Relaxed crystal structures

Ac3InN (Pm-3m), relaxed in r2SCAN+rVV10:
{"group": "Pm-3m", "cell": {"a": 5.332}, "sites": [["Ac", "3c", 0, 0.5, 0.5], ["In", "1a", 0, 0, 0], ["N", "1b", 0.5, 0.5, 0.5]]}

Ba3InN (Pm-3m), no spin, relaxed in r2SCAN+rVV10:
{"group": "Pm-3m", "cell": {"a": 5.547}, "sites": [["Ba", "3c", 0, 0.5, 0.5], ["In", "1a", 0, 0, 0], ["N", "1b", 0.5, 0.5, 0.5]]}

Ac3IrIn (Pm-3m), relaxed in r2SCAN+rVV10:
{"group": "Pm-3m", "cell": {"a": 5.753}, "sites": [["Ac", "3c", 0, 0.5, 0.5], ["In", "1a", 0, 0, 0], ["Ir", "1b", 0.5, 0.5, 0.5]]}
